Relaxed structures: I4/mmm In(101) on P3m1 CuScS2(11-20)

4 cells of In(101) on 1 of CuScS2(11-20), with [1-3-1] along [0001]; the film is strained by +4.3% and −2.9% in the plane and −0.6% along its normal. The learned potential PET-MAD placed the film on the substrate, for up to three pairs of terminations. DFT then relaxed up to 6 Å on each side of the interface, with the rest of the substrate held and the rest of the film rigid, and the same atoms of each slab alone.

The interface (Cu12In20S24Sc12), relaxed in r2SCAN+rVV10:
68
Lattice="5.9824 0 0 0 6.4514 0 0 0 48" pbc="T T F"
S 2.244 3.056 7.129
S 4.952 5.465 7.203
Sc 3.538 1.044 7.578
Cu 0.232 3.691 7.79
Sc 3.498 4.257 8.958
S 5.122 2.169 9.125
Cu 5.872 6.39 9.076
S 2.14 6.4 9.214
S 2.211 3.226 10.982
Cu 5.947 3.249 11.015
S 5.053 5.377 11.006
Sc 3.535 1.073 11.058
S 2.18 0 12.855
Cu 5.912 0 12.855
S 5.083 2.151 12.855
Sc 3.53 4.301 12.855
Sc 3.53 1.075 14.718
S 2.18 3.226 14.718
Cu 5.912 3.226 14.718
S 5.083 5.376 14.718
S 2.18 0 16.58
Cu 5.912 0 16.58
S 5.083 2.151 16.58
Sc 3.53 4.301 16.58
Sc 3.53 1.075 18.443
S 2.18 3.226 18.443
Cu 5.912 3.226 18.443
S 5.083 5.376 18.443
S 2.18 0 20.305
Cu 5.912 0 20.305
S 5.083 2.151 20.305
Sc 3.53 4.301 20.305
Sc 3.53 1.075 22.167
S 2.18 3.226 22.167
Cu 5.912 3.226 22.167
S 5.083 5.376 22.167
Cu 5.921 0.018 24.009
S 5.081 2.157 24.023
Sc 3.532 4.301 24
S 2.189 6.448 24.026
Sc 3.536 1.08 25.92
S 2.182 3.223 25.884
Cu 5.916 3.225 25.913
S 5.107 5.39 25.879
Sc 3.615 4.305 27.601
S 5.026 2.168 27.707
S 2.159 6.37 27.717
Cu 5.877 0 27.765
In 5.485 5.187 30.131
In 2.636 0.61 30.224
In 5.646 1.965 30.407
In 2.405 3.736 30.46
In 4.454 3.643 32.94
In 1.377 5.468 32.887
In 4.384 0.393 32.981
In 1.442 2.175 33.113
In 0.193 0.462 35.577
In 3.184 2.075 35.577
In 0.193 3.688 35.577
In 3.184 5.301 35.577
In 2.038 0.458 38.174
In 5.03 2.071 38.174
In 2.038 3.684 38.174
In 5.03 5.297 38.174
In 3.836 0.495 40.846
In 0.844 2.108 40.846
In 3.836 3.721 40.846
In 0.844 5.334 40.846

The strained slab of I4/mmm In(101) alone (In20), relaxed in r2SCAN+rVV10:
20
Lattice="5.9824 0 0 0 6.4514 0 0 0 24" pbc="T T F"
In 2.598 0.467 6.77
In 5.589 2.086 6.771
In 2.597 3.692 6.772
In 5.588 5.311 6.77
In 4.354 0.468 9.461
In 1.362 2.081 9.462
In 4.354 3.694 9.462
In 1.363 5.307 9.461
In 0.178 0.481 12.008
In 3.169 2.094 12.008
In 0.178 3.707 12.008
In 3.169 5.319 12.008
In 2.023 0.477 14.605
In 5.014 2.09 14.605
In 2.023 3.703 14.605
In 5.014 5.316 14.605
In 3.82 0.514 17.276
In 0.829 2.127 17.276
In 3.82 3.74 17.276
In 0.829 5.353 17.276
